Relaxed structures: amorphous Ge46Ga12As11Se31

A learned potential made each cell by melting and quenching, and DFT then relaxed it at 0 K.

A cell of the glass, with its volume free (As11Ga11Ge45Se30), relaxed in r2SCAN+rVV10:
97
Lattice="13.3486 0 0 0 13.3486 0 0 0 13.3486" pbc="T T T"
Ga 12.512 3.278 0.219
Se 2.65 5.226 0.193
Se 1.205 1.961 0.273
Ge 5.122 5.519 0.506
Ga 3.371 10.074 0.617
Se 10.101 8.568 0.737
Ga 1.065 6.699 1.214
Ge 12.638 11.991 1.426
Se 8.75 4.239 1.665
Se 12.485 5.343 1.705
Ge 5.724 1.092 1.76
Ge 4.8 3.392 1.94
Ge 0.142 0.872 2.046
Ge 9.772 2.097 2.126
Ge 6.965 10.121 2.06
Se 1.256 10.821 2.145
As 8.453 12.121 2.318
Ge 4.582 10.651 2.71
Ge 11.693 8.096 3.02
Ge 7.803 1.042 3.107
Se 2.225 7.725 3.074
Ge 10.761 11.811 3.089
Se 2.577 3.175 3.268
Se 7.701 8.171 3.254
Ge 4.43 13.058 3.3
As 11.808 2.091 3.53
Ge 2.136 0.752 3.565
Se 5.928 4.004 4.02
Ge 0.43 9.43 4.092
Ge 12.7 4.72 4.212
As 10.677 6.285 4.403
Ge 5.11 6.752 4.364
Se 10.708 9.891 4.444
Ge 11.323 0.106 4.871
Ge 4.587 9.382 4.878
Ge 1.219 6.417 4.974
Ga 3.892 3.733 5.292
Ge 7.57 1.204 5.568
Ge 7.755 8.637 5.64
As 13.208 11.985 5.584
Ge 5.49 13.203 5.569
Ge 1.498 0.469 5.937
Se 2.654 10.474 5.946
Se 6.328 10.721 6.04
Se 3.316 6.043 6.134
As 7.806 3.727 6.204
Se 6.715 6.642 6.34
Ge 11.368 7.309 6.48
Ge 9.541 0.141 6.6
Se 0.292 8.007 6.678
Se 0.158 2.156 6.969
Ge 3.701 0.534 7.099
Ge 9.631 8.95 7.246
As 3.82 2.905 7.542
Se 11.699 5.239 7.811
Ge 10.039 11.358 7.815
As 12.52 11.506 7.88
Ge 6.168 3.409 8.144
Ge 9.49 4.1 8.087
Ge 3.123 10.607 8.349
Ga 12.837 0.48 8.58
Ge 9.673 1.716 8.567
Se 4.59 8.755 8.881
As 6.845 12.619 9.079
Ge 3.57 12.876 9.292
Ge 9.064 7.844 9.402
Ge 7.358 1.642 9.473
Se 1.821 6.206 9.503
Ge 5.825 5.478 9.597
Ge 8.309 5.493 9.772
Se 1.26 9.859 9.823
Ga 12.697 6.158 9.982
As 8.936 11.739 10.038
Se 1.412 0.361 10.146
Se 11.448 8.293 10.145
Se 11.223 1.111 10.229
Ga 2.735 8.12 10.718
Ge 7.914 9.563 10.747
Ge 5.462 9.812 10.941
Se 3.569 2.783 11.09
Ga 5.241 12.295 11.06
Se 12.95 4.114 11.229
Ga 1.991 4.52 11.298
Ga 1.168 11.697 11.471
Ge 5.458 4.161 11.705
Ge 7.084 2.322 11.825
Se 9.577 5.442 11.778
Se 12.188 11.548 12.389
As 4.351 8.265 12.535
Ga 11.824 9.049 12.521
Ge 9.101 3.306 12.783
Se 0.669 8.223 12.774
Ge 6.431 0.194 12.885
Se 3.019 12.196 12.871
Ge 8.251 9.972 13.198
As 8.709 12.447 13.236
Ge 10.758 1.522 13.274

A cell of the glass, with its volume free (As11Ga13Ge47Se32), relaxed in r2SCAN+rVV10:
103
Lattice="13.6372 0 0 0 13.6372 0 0 0 13.6372" pbc="T T T"
Se 1.008 10.659 0.095
Ge 4.778 1.551 0.2
Ge 7.535 11.676 0.42
As 6.207 7.951 0.52
Ga 0.226 0.566 0.668
Se 1.6 7.199 0.718
Ge 5.88 5.535 0.765
Ge 10.838 10.948 0.938
Ge 7.125 1.98 1.008
Se 11.736 1.913 1.145
Ge 11.672 8.706 1.329
As 3.317 3.038 1.54
Ge 10.305 5.207 1.798
Ge 4.022 12.058 1.989
As 9.607 7.565 2.127
Ge 1.476 12.768 2.347
Se 0.585 3.999 2.398
Ga 13.608 7.698 2.449
Ge 6.143 8.92 2.843
Ge 7.309 11.107 2.818
Ge 12.458 5.57 2.995
Se 3.812 9.681 2.974
Ge 10.685 12.326 2.974
Ge 10.57 1.105 3.149
Ge 6.251 5.098 3.163
Ge 8.199 1.891 3.331
Ge 8.576 4.279 3.356
Se 5.807 12.845 3.401
As 4.872 3.076 3.516
As 12.981 12.002 3.699
Se 2.292 0.88 3.981
Ge 1.287 3.063 4.426
Ge 9.063 11.419 4.52
Ga 6.191 7.109 4.571
Se 0.639 8.246 4.71
Se 10.383 9.336 4.842
Ga 12.782 10.02 5.078
Se 3.414 4.036 5.263
Ge 11.814 5.234 5.38
Ga 4.22 9.893 5.437
As 11.389 1.368 5.586
Ge 9.402 4.704 5.639
Ge 7.797 1.149 5.844
Se 4.077 7.411 5.798
Ge 13.103 13.239 5.83
Se 2.339 11.457 5.946
Ge 13.059 3.241 6.015
As 8.141 6.754 6.21
Se 6.392 10.076 6.276
Ge 1.952 0.285 6.387
Se 5.469 0.374 6.508
As 8.988 12.733 6.534
Ge 10.015 8.196 6.962
Ge 8.785 2.95 7.338
Se 12.444 11.22 7.265
Ge 11.926 6.631 7.45
Se 0.849 4.042 7.734
Ge 6.807 12.084 7.746
Ga 1.088 10.865 7.952
Ga 4.437 3.453 8.069
Se 1.718 8.59 8.093
Ge 4.884 7.238 8.173
Ge 3.891 1.003 8.349
Ge 7.145 6.322 8.386
Ge 6.846 3.907 8.556
Se 12.433 1.111 8.658
Se 9.421 9.627 8.697
Se 10.937 5.164 9.043
Se 3.495 5.467 8.972
Ga 10.159 1.874 9.114
Ge 13.53 7.553 9.22
Ge 4.378 9.512 9.16
Se 8.739 13.603 9.588
Ge 13.061 3.838 9.794
Ga 8.259 7.861 9.92
Se 1.61 12.125 9.984
Se 5.135 13.467 10.413
Se 6.593 9.613 10.599
Ga 13.464 0.23 10.651
Se 0.781 5.912 10.782
Se 12.673 9.274 10.756
Ge 6.772 3.277 11.035
Ge 7.191 0.838 11.152
Se 3.143 8.545 11.24
Se 10.591 2.9 11.528
Ga 1.295 10.148 11.452
Se 11.588 12.646 11.543
Ge 9.734 6.949 11.729
Se 4.414 3.105 11.837
Se 0.877 1.669 12.24
Ga 5.075 9.316 12.455
Ge 3.667 13.315 12.511
Ge 11.917 7.761 12.632
As 9.156 10.384 12.847
Ga 10.48 0.868 12.902
Ge 9.769 4.805 12.975
Ge 13.506 5.861 13.099
Ge 8.175 0.263 13.336
Ge 7.496 4.059 13.269
As 3.652 4.906 13.521
As 5.156 11.491 13.481
Ge 8.608 8.08 13.611
Ge 12.727 12.146 13.629

A cell of the glass, with its volume free (As11Ga11Ge45Se30), relaxed in r2SCAN+rVV10:
97
Lattice="13.366 0 0 0 13.366 0 0 0 13.366" pbc="T T T"
Ge 7.548 2.639 0.119
Ge 6.993 10.23 0.193
Ge 3.182 12.054 0.267
Ge 5.348 3.654 0.388
Ge 10.769 6.577 0.661
Se 2.979 0.993 0.825
Se 12.055 1.17 0.807
As 9.141 11.288 0.766
Se 0.9 5.015 0.933
Ge 8.314 6.063 0.987
Se 0.986 11.421 1.034
Ge 1.103 9.016 1.239
Ge 4.875 10.732 1.483
Ga 12.666 3.274 1.64
Ge 7.361 8.222 1.606
Ge 5.118 7.169 1.677
Ge 11.988 8.622 1.78
Se 8.515 1.975 2.253
Ga 3.412 8.79 2.303
Se 11.028 4.894 2.533
Ga 8.195 12.82 2.465
Se 4.711 3.325 2.775
Ge 13.109 6.241 2.899
Se 5.878 12.245 3.187
Se 11.469 11.954 3.423
Ge 5.397 5.584 3.544
Ga 6.892 2.743 3.89
Se 8.018 8.643 3.886
Se 1.025 0.615 4.049
Ge 13.231 2.729 3.968
Ge 11.395 9.691 4.122
Se 1.193 4.886 4.515
Se 7.594 5.044 4.458
Ge 9.569 12.986 4.518
Ga 3.312 8.475 4.725
Ga 6.849 10.522 4.711
Se 0.374 10.144 5.031
Se 4.012 6.12 5.468
Se 6.506 1.277 5.691
Ge 2.67 1.82 5.94
Se 11.369 6.682 5.882
Se 4.734 10.233 5.854
Ga 0.324 12.508 5.929
As 11.851 2.887 5.96
Se 8.574 11.477 6.22
Ge 9.997 1.226 6.447
Ge 1.549 8.481 6.419
Ga 10.107 9.436 6.368
Ge 0.291 6.297 6.467
Ge 10.21 4.711 6.899
Se 2.502 12.849 7.032
Ge 7.462 5.176 7.085
Ge 0.6 2.67 7.235
Ge 5.519 6.803 7.302
Ge 6.29 2.931 7.421
As 11.8 13.096 7.463
Se 8.503 8.195 7.825
Ge 4.895 9.103 8.007
Se 4.052 2.382 8.227
Se 11.814 9.466 8.252
Ge 0.834 4.823 8.397
Ge 2.469 9.042 8.677
Ge 13.272 1.063 8.896
Ge 7.002 10.059 9.122
Ga 3.086 4.325 9.222
As 9.165 1.13 9.271
Ge 11.169 11.584 9.348
As 10.521 5.361 9.367
Ga 10.356 7.825 9.405
Ge 2.079 13.32 9.448
Se 4.825 5.968 9.544
Ge 7.105 2.376 9.649
As 1.35 10.919 9.936
Se 5.156 12.075 9.962
As 8.817 12.151 10.013
Ge 8.104 4.731 10.335
Ge 12.67 4.762 10.393
Ge 2.683 7.245 10.517
As 12.398 2.276 10.817
Ge 5.544 0.954 10.907
Ge 3.335 11.195 11.291
Se 2.286 3.616 11.398
Ge 6.622 8.924 11.432
Ge 10.109 1.685 11.452
Se 9.887 8.649 11.627
Ge 12.319 11.926 11.574
Se 4.102 8.92 11.902
As 7.205 6.51 12.136
Se 0.429 8.262 12.198
Ge 9.959 12.672 12.217
Ge 3.927 2.197 12.327
Ge 0.375 0.716 12.368
As 9.377 3.811 12.365
Ga 12.744 6.012 12.592
Ge 11.793 9.787 12.74
Se 6.92 0.395 12.834
As 4.924 5.912 12.943

A cell of the glass, with its volume free (As11Ga13Ge47Se32), relaxed in r2SCAN+rVV10:
103
Lattice="13.6569 0 0 0 13.6569 0 0 0 13.6569" pbc="T T T"
Ge 10.382 0.094 0.09
As 8.602 12.106 0.3
Se 9.584 7.206 0.448
Ge 10.813 10.307 0.497
Ge 6.96 4.2 0.595
Ga 1.293 5.599 0.583
Ga 3.621 1.055 0.712
Se 12.209 12.329 0.721
Se 2.333 10.315 0.813
Ge 10.877 2.455 0.927
Ga 3.72 8.274 0.891
Se 6.057 8.657 0.894
Se 4.896 12.672 1.079
Se 7.405 1.951 1.319
Ge 13.167 2.02 1.723
As 5.007 5.1 1.814
Ge 8.528 5.595 1.819
Se 2.346 6.952 2.327
Se 0.336 4.186 2.466
Ge 12.127 9.556 2.597
Ge 10.063 3.958 2.686
Ge 8.255 12.065 2.762
Ge 0.907 10.114 2.877
Se 3.101 1.789 2.95
Ge 6.665 6.345 3.244
Ge 6.567 8.833 3.24
Se 1.448 12.615 3.171
Ga 6.08 13.151 3.198
Se 9.887 0.165 3.406
Ge 4.754 3.429 3.55
Ge 12.042 5.006 3.67
Ge 8.93 9.696 3.694
Ge 13.201 0.494 3.751
Ge 12.021 7.451 3.996
Ge 6.525 1.783 4.151
Ge 8.978 2.358 4.229
As 9.667 7.364 4.577
Ge 2.375 9.193 4.718
Se 12.041 10.758 4.741
Ga 4.817 9.567 4.775
Se 4.872 12.051 5.031
Se 0.575 2.225 5.326
Ga 2.562 12.692 5.34
Ge 11.423 13.054 5.323
As 3.47 4.453 5.422
Se 7.355 5.286 5.561
Ga 12.33 3.811 5.817
Se 8.25 10.841 5.794
Se 1.68 7.264 5.963
Se 10.358 2.345 6.318
Ge 12.987 7.568 6.255
Ge 5.224 5.878 6.567
Se 1.683 10.749 6.582
Se 6.043 1.594 6.712
Ge 1.941 0.873 6.84
Ge 3.777 2.531 6.912
Ge 5.545 8.404 6.901
Ge 9.811 7.834 6.963
Ga 7.223 3.605 7.538
Ge 7.875 9.234 7.522
As 11.746 9.323 7.498
As 12.716 5.52 7.594
Ge 10.283 5.702 8.192
Se 5.277 11.892 8.22
Se 9.059 13.14 8.334
Ge 9.48 3.329 8.482
Ge 3.216 10.731 8.515
Se 12.966 12.527 8.471
Se 3.922 8.4 8.731
Se 5.561 4.977 8.883
Ge 0.767 0.683 9.106
Ge 3.793 3.272 9.222
Ge 0.966 6.357 9.201
As 13.365 2.852 9.321
Ge 10.897 12.486 9.715
Ge 11.733 8.728 9.906
Ge 8.095 10.139 9.867
Ge 8.479 1.26 9.991
Ge 1.656 4.149 10.194
As 10.424 6.635 10.423
Ge 6.033 11.452 10.51
Se 7.155 8.003 10.734
Ge 2.492 13.638 10.776
Ge 4.433 1.528 10.873
Ge 2.71 11.179 10.885
Ge 12.851 6.778 10.961
Ga 4.911 9.174 10.985
As 10.334 10.442 10.97
Se 0.4 10.439 11.071
Ge 6.494 0.191 11.162
As 10.55 0.61 11.313
Ga 12.325 2.286 11.456
Se 7.166 4.53 11.93
Ga 8.575 6.461 12.074
Se 3.328 7.612 12.17
Ge 2.015 3.802 12.65
Se 11.155 3.971 12.749
Ga 1.279 8.973 12.689
As 4.275 2.891 12.912
Ge 0.428 1.955 13.111
Se 1.7 13.595 13.125
Se 13.28 7.286 13.361
Ga 6.772 0.051 13.558

A cell of the glass, with its volume free (As11Ga11Ge45Se30), relaxed in r2SCAN+rVV10:
97
Lattice="13.3306 0 0 0 13.3306 0 0 0 13.3306" pbc="T T T"
As 12.537 4.62 0.019
Ge 3.225 6.797 0.086
Ga 1.251 8.279 0.154
Ge 1.365 3.373 0.431
Se 7.425 9.93 0.746
Ge 3.416 11.412 0.794
As 3.223 4.602 1.204
Se 12.817 6.738 1.167
Ge 0.962 1.085 1.322
As 8.442 6.477 1.274
Se 11.862 1.137 1.499
Se 4.753 7.92 1.561
Se 10.913 10.06 1.556
Ga 10.52 7.686 1.838
Ga 5.642 3.093 1.931
Se 1.546 10.006 1.858
Ge 11.522 3.475 1.975
Se 8.087 2.267 2.193
Ge 9.242 4.406 2.41
Ge 10.099 12.127 3.097
Se 7.671 12.354 3.232
Se 5.855 5.036 3.263
Ge 3.112 8.552 3.357
Ge 2.059 0.36 3.53
Ge 3.484 5.751 3.475
Ge 4.258 1.793 3.655
Se 7.954 8.447 3.885
Ge 12.61 3.863 4.1
Se 11.406 7.656 4.178
Se 4.555 10.515 4.34
Ga 7.867 1.119 4.388
Ge 0.15 6.231 4.426
Se 2.994 3.521 4.843
As 8.715 4.721 4.83
Ge 0.907 2.19 4.886
Ge 9.328 7.066 5.246
Se 10.805 10.932 5.247
Ga 6.559 9.586 5.418
Ge 0.982 12.262 5.385
Se 5.809 1.678 5.608
Ge 10.709 3.567 5.635
Ge 11.783 13.197 5.689
Se 1.131 9.66 5.813
Ge 4.385 6.151 5.978
Se 9.574 1.467 6.119
Ga 3.372 10.524 6.479
Se 7.147 11.438 6.746
Ga 5.588 4.101 6.879
Ge 13.131 6.195 6.924
Se 2.789 12.79 6.996
As 5.855 7.846 7.056
Ge 9.343 10.639 7.293
Ge 0.544 2.439 7.377
Ge 2.273 6.24 7.413
As 9.477 8.058 7.499
Ge 12.039 4.067 7.65
Ge 13.243 10.027 7.912
Se 7.812 4.672 8
Ge 12.324 12.344 8.037
Ge 11.893 7.951 8.144
Ge 2.242 3.967 8.288
As 4.413 9.274 8.33
Ga 7.486 7.008 8.736
As 4.46 3.042 8.857
Se 7.729 0.982 9.075
Ge 0.272 0.778 9.2
Ge 2.801 7.705 9.323
Se 10.467 11.76 9.488
Ge 4.494 0.515 9.573
Ge 10.915 3.574 9.746
As 1.573 9.895 9.737
Ga 8.542 3.077 9.756
Ge 4.487 11.201 10.031
Se 1.029 4.634 10.289
Se 7.027 10.948 10.288
Ge 11.752 7.774 10.631
Ge 2.225 0.621 10.658
As 12.34 1.966 10.979
Ge 4.363 4.07 11.083
Ge 4.18 6.521 11.134
As 6.597 7.115 11.076
Ga 7.494 13.193 11.149
Se 9.546 8.445 11.261
Ge 11.134 13.189 11.32
Ge 11.124 5.435 11.358
Ge 2.21 2.961 11.528
Ge 0.119 9.356 11.593
Se 5.373 0.656 12.117
Ga 6.374 9.397 12.071
Se 3.971 9.871 12.147
Se 8.225 3.485 12.173
Ge 8.856 6.102 12.208
Se 12.822 11.654 12.549
Ge 5.873 3.025 12.736
Ge 1.673 12.802 12.807
Se 9.235 0.011 12.855
Ge 9.456 10.547 12.934

A cell of the glass, with its volume free (As11Ga13Ge47Se32), relaxed in r2SCAN+rVV10:
103
Lattice="13.6819 0 0 0 13.6819 0 0 0 13.6819" pbc="T T T"
Ge 5.696 5.516 0.036
As 2.905 10.769 0.083
Ga 11.211 11.557 0.187
Ge 3.652 0.626 0.275
As 13.362 10.419 0.475
Se 2.394 6.973 0.578
Ge 2.927 2.99 0.719
As 0.459 3.114 0.659
Ge 0.052 0.698 0.78
Ge 4.962 9.798 0.78
Ge 7.067 3.897 1.331
Ge 5.381 7.528 1.567
Ga 7.835 12.553 1.656
Ga 10.269 1.622 1.782
Ge 9.013 5.327 1.765
Se 9.665 10.869 1.899
Ge 11.058 3.972 2.169
Ge 5.776 11.524 2.319
Se 7.375 8.672 2.358
Se 4.24 13.418 2.447
Ge 13.626 9.173 2.65
Se 13.589 3.502 3.037
Ge 3.802 3.663 2.995
Se 0.095 6.745 3.021
Se 0.142 13.438 3.098
Se 2.297 9.809 3.296
Se 8.391 0.442 3.436
Ge 3.78 7.752 3.419
Ga 8.502 6.95 3.518
Ge 6.255 3.427 3.6
Ge 11.34 0.151 3.656
Ge 2.426 5.731 3.713
Ge 10.432 11.544 4.192
Ge 1.008 1.838 4.332
Ge 11.971 9.549 4.5
Ge 6.289 1.119 4.607
Ge 10.394 3.671 4.587
Ge 6.029 11.003 4.683
Ge 10.474 7.594 4.842
Se 3.273 2.315 4.891
Ge 5.218 8.748 5.131
Ge 8.022 4.33 5.34
Ga 0.03 6.749 5.518
Ge 8.349 10.932 5.509
Ga 11.31 1.564 5.683
Se 6.919 7.063 5.656
Se 2.458 12.596 5.709
Ga 2.055 10.182 5.755
Ga 4.946 12.913 5.782
As 11.534 5.613 5.916
Se 1.99 5.539 6.053
Ge 8.804 8.586 6.303
Se 13.539 9.128 6.361
Se 13.632 2.088 6.456
As 7.627 2.157 6.54
Se 3.841 9.206 7.075
Ge 9.642 0.857 7.382
Ge 8.746 12.23 7.571
Ga 1.349 0.124 7.682
Se 13.152 12.373 7.661
As 10.597 10.688 7.998
Ga 5.902 2.084 8.232
Se 3.569 2.814 8.209
Se 5.268 13.388 8.196
Se 8.617 5.245 8.294
Ge 11.016 5.356 8.407
Ge 2.975 7.129 8.547
Se 5.313 6.264 8.616
Ge 9.267 8.774 8.676
Se 7.003 9.444 9.194
Ge 7.148 12.101 9.498
Ge 2.896 0.768 9.629
Ge 10.561 1.102 9.675
As 11.813 3.388 9.788
Ga 4.39 4.447 9.798
Ge 11.073 7.51 9.832
Ge 12.783 13.458 9.875
Se 3.512 10.929 9.991
As 12.965 9.098 10.071
Ge 11.671 11.225 10.122
Se 6.373 3.034 10.545
Ge 3.581 8.596 10.513
Ge 8.237 4.629 10.566
Se 2.442 5.142 10.944
Ge 8.846 13.367 11.046
Ge 6.017 8.34 11.11
Se 1.457 1.901 11.689
As 10.368 3.879 11.662
Se 9.882 11.107 11.845
Ge 10.865 6.267 11.965
Ga 4.503 11.616 12.048
Ge 7.267 6.404 12.064
As 5.277 0.254 12.161
Ge 13.55 8.675 12.414
Ge 2.321 8.701 12.592
Se 6.567 10.192 12.657
As 1.586 13.445 12.786
Ga 3.375 5.051 13.119
Se 12.934 6.439 13.064
Ge 7.533 0.032 13.181
Se 11.512 0.334 13.513
Se 9.141 7.111 13.518
Se 8.32 2.278 13.673
